Relaxed crystal structures

In2Sn2O7 (Fd-3m), relaxed in HSE06:
{"group": "Fd-3m", "origin": 2, "cell": {"a": 10.211}, "sites": [["In", "16c", 0, 0, 0], ["Sn", "16d", 0.5, 0.5, 0.5], ["O", "8a", 0.125, 0.125, 0.125], ["O", "48f", 0.4089, 0.125, 0.125]]}

Tl2SnO3 (Pnma), relaxed in HSE06:
{"group": "Pnma", "cell": {"a": 10.284, "b": 3.248, "c": 12.934}, "sites": [["Tl", "4c", 0.1558, 0.25, 0.0988], ["Tl", "4c", 0.3053, 0.25, 0.3378], ["Sn", "4c", 0.027, 0.25, 0.6088], ["O", "4c", 0.0562, 0.25, 0.3172], ["O", "4c", 0.1962, 0.25, 0.6889], ["O", "4c", 0.3964, 0.25, 0.0156]]}

Rb4SnO4 (P-1), relaxed in HSE06:
{"group": "P-1", "cell": {"a": 6.826, "b": 6.836, "c": 10.16, "alpha": 71.76, "beta": 79.67, "gamma": 66.57}, "sites": [["Rb", "2i", 0.2221, 0.4605, 0.1179], ["Rb", "2i", 0.2422, 0.2645, 0.5264], ["Rb", "2i", 0.2545, 0.9068, 0.3362], ["Rb", "2i", 0.2731, 0.0119, 0.9398], ["Sn", "2i", 0.2731, 0.656, 0.7473], ["O", "2i", 0.0406, 0.7955, 0.8739], ["O", "2i", 0.1302, 0.6607, 0.5945], ["O", "2i", 0.4494, 0.3548, 0.849], ["O", "2i", 0.4547, 0.8358, 0.6898]]}

Li2SnO3 (C2/c), relaxed in HSE06:
{"group": "C2/c", "cell": {"a": 5.277, "b": 9.179, "c": 9.994, "beta": 100.47}, "sites": [["Li", "4c", 0.25, 0.25, 0], ["Li", "4e", 0, 0.5856, 0.25], ["Li", "8f", 0.2364, 0.4222, 0.4987], ["Sn", "4e", 0, 0.2498, 0.25], ["Sn", "4e", 0, 0.9174, 0.25], ["O", "8f", 0.1097, 0.0833, 0.134], ["O", "8f", 0.1349, 0.407, 0.131], ["O", "8f", 0.1365, 0.2395, 0.6339]]}

Na2SnTeO6 (P21/c), relaxed in HSE06:
{"group": "P2_1/c", "cell": {"a": 5.403, "b": 5.473, "c": 9.405, "beta": 125.08}, "sites": [["Na", "4e", 0.2419, 0.0373, 0.7498], ["Sn", "2a", 0, 0, 0], ["Te", "2d", 0.5, 0, 0.5], ["O", "4e", 0.1707, 0.1978, 0.4566], ["O", "4e", 0.2606, 0.715, 0.4547], ["O", "4e", 0.3453, 0.0232, 0.2593]]}

SrSnO3 (Pm-3m), relaxed in HSE06:
{"group": "Pm-3m", "cell": {"a": 4.054}, "sites": [["Sr", "1a", 0, 0, 0], ["Sn", "1b", 0.5, 0.5, 0.5], ["O", "3c", 0, 0.5, 0.5]]}

CaSnSiO5 (C2/c), relaxed in HSE06:
{"group": "C2/c", "cell": {"a": 6.722, "b": 8.884, "c": 7.195, "beta": 113.7}, "sites": [["Ca", "4e", 0, 0.3358, 0.25], ["Sn", "4a", 0, 0, 0], ["Si", "4e", 0, 0.6807, 0.25], ["O", "4e", 0, 0.0861, 0.25], ["O", "8f", 0.1068, 0.2136, 0.627], ["O", "8f", 0.1762, 0.4344, 0.9096]]}
